Relaxed surfaces of BiAlSn6O16 (C2/m)

Miller indices refer to the conventional cell with roughly a = 9.5 Å, b = 6.3 Å, c = 9.5 Å, beta = 90.1°. A slab's termination, or an adsorbate's site, needn't be the most stable one. Unless it was free, the lattice is the bulk crystal's, which may come from another functional.

A (10-1) slab with CH3 added as an adsorbate (Al3Bi3CH3O48Sn18, net moment 1 μB), relaxed in r2SCAN with the first 24 atoms held:
76
Lattice="6.342 0 0 0 13.4053 0 0 0 23.9093" pbc="T T F"
O 6.338 6.689 6
O 3.167 6.926 6.044
O 3.167 13.242 6.017
O 6.338 0.009 6.085
O 1.591 4.608 7.141
O 4.743 4.608 7.141
O 1.591 2.096 7.156
O 4.743 2.096 7.156
Sn 1.57 6.739 7.208
Sn 4.763 6.739 7.208
O 1.427 11.273 7.236
O 4.908 11.273 7.237
Sn 1.62 13.37 7.239
Sn 4.714 13.37 7.239
O 1.404 8.836 7.273
O 4.931 8.836 7.273
Bi 3.168 10.036 7.301
Sn 3.167 3.352 7.435
Sn 6.338 3.353 7.404
Al 6.339 10.07 7.581
O 6.338 0.057 8.643
O 6.338 6.637 8.647
O 3.167 6.688 8.645
O 3.167 -0.001 8.702
O 6.338 3.298 9.404
O 3.167 3.371 9.428
O 3.167 10.067 9.359
O 6.338 10.145 9.374
O 1.579 8.056 10.649
O 4.755 8.056 10.649
Al 3.167 -0.001 10.662
Bi 6.338 0.015 10.697
O 1.702 1.276 10.718
O 4.632 1.276 10.718
O 1.576 5.376 10.737
O 4.758 5.376 10.737
Sn 3.167 6.712 10.704
Sn 6.338 6.714 10.696
Sn 1.575 10.084 10.664
Sn 4.759 10.084 10.664
O 1.688 12.124 10.698
O 4.646 12.124 10.698
Sn 1.592 3.334 10.764
Sn 4.742 3.334 10.764
O 6.338 3.211 11.987
O 3.167 10.047 11.978
O 6.338 10.11 12.003
O 3.167 3.355 12.089
O 6.338 6.869 12.737
O 3.167 13.385 12.652
O 3.167 6.784 12.755
O 6.338 13.305 12.807
Al 6.338 3.317 13.773
O 1.327 4.588 14.004
O 5.006 4.588 14.004
Sn 6.338 10.028 13.997
Sn 3.167 10.1 13.964
Sn 1.646 0.077 14.077
Sn 4.688 0.078 14.077
O 1.367 2.1 14.15
O 4.967 2.101 14.15
Bi 3.167 3.459 14.237
Sn 1.558 6.65 14.175
Sn 4.776 6.649 14.175
O 1.569 11.351 14.235
O 4.764 11.351 14.235
O 1.618 8.825 14.293
O 4.716 8.825 14.293
O 3.167 6.338 15.317
O 3.167 0.137 15.356
O 6.338 6.809 15.39
O 6.338 13.304 15.402
H 6.338 1.622 16.581
C 6.338 0.536 16.684
H 0.888 0.226 17.228
H 5.445 0.227 17.227

A (10-1) slab with CH3 added as an adsorbate (Al3Bi3CH3O48Sn18, net moment 1 μB), relaxed in r2SCAN with the first 24 atoms held:
76
Lattice="6.342 0 0 0 13.4053 0 0 0 23.9093" pbc="T T F"
O 6.338 6.689 6
O 3.167 6.926 6.044
O 3.167 13.242 6.017
O 6.338 0.009 6.085
O 1.591 4.608 7.141
O 4.743 4.608 7.141
O 1.591 2.096 7.156
O 4.743 2.096 7.156
Sn 1.57 6.739 7.208
Sn 4.763 6.739 7.208
O 1.427 11.273 7.236
O 4.908 11.273 7.237
Sn 1.62 13.37 7.239
Sn 4.714 13.37 7.239
O 1.404 8.836 7.273
O 4.931 8.836 7.273
Bi 3.168 10.036 7.301
Sn 3.167 3.352 7.435
Sn 6.338 3.353 7.404
Al 6.339 10.07 7.581
O 6.338 0.057 8.643
O 6.338 6.637 8.647
O 3.167 6.688 8.645
O 3.167 -0.001 8.702
O 6.338 3.303 9.405
O 3.167 3.404 9.43
O 3.168 9.998 9.362
O 6.338 10.117 9.377
Bi 6.338 0.001 10.698
O 1.709 1.281 10.724
O 4.625 1.281 10.724
Sn 3.167 6.705 10.674
Sn 6.338 6.7 10.697
O 1.567 8.039 10.699
O 4.767 8.039 10.699
Sn 1.577 10.084 10.667
Sn 4.758 10.084 10.668
O 1.708 12.107 10.67
O 4.626 12.107 10.67
Al 3.167 13.394 10.713
Sn 1.592 3.321 10.766
Sn 4.742 3.321 10.766
O 1.574 5.381 10.753
O 4.76 5.381 10.753
O 6.338 3.321 11.996
O 3.167 9.996 11.983
O 6.339 10.105 12.008
O 3.167 3.388 12.094
O 3.167 6.745 12.731
O 6.338 13.247 12.746
O 3.167 13.358 12.698
O 6.338 6.812 12.816
Al 6.338 3.352 13.785
Sn 3.167 9.997 13.968
Sn 6.338 10.077 14.002
O 1.345 2.106 14.058
O 4.989 2.105 14.057
O 1.35 4.597 14.137
O 4.985 4.597 14.139
Sn 1.607 6.622 14.117
Sn 4.728 6.622 14.117
Sn 1.606 0.045 14.151
Sn 4.728 0.045 14.151
Bi 3.167 3.278 14.238
O 1.565 8.752 14.268
O 4.769 8.752 14.269
O 1.623 11.275 14.274
O 4.712 11.275 14.274
O 6.338 13.271 15.31
O 3.167 0.282 15.355
O 3.167 6.526 15.355
O 6.338 6.786 15.476
H 0.036 5.045 16.63
C 6.338 6.129 16.749
H 5.426 6.4 17.28
H 0.867 6.462 17.312
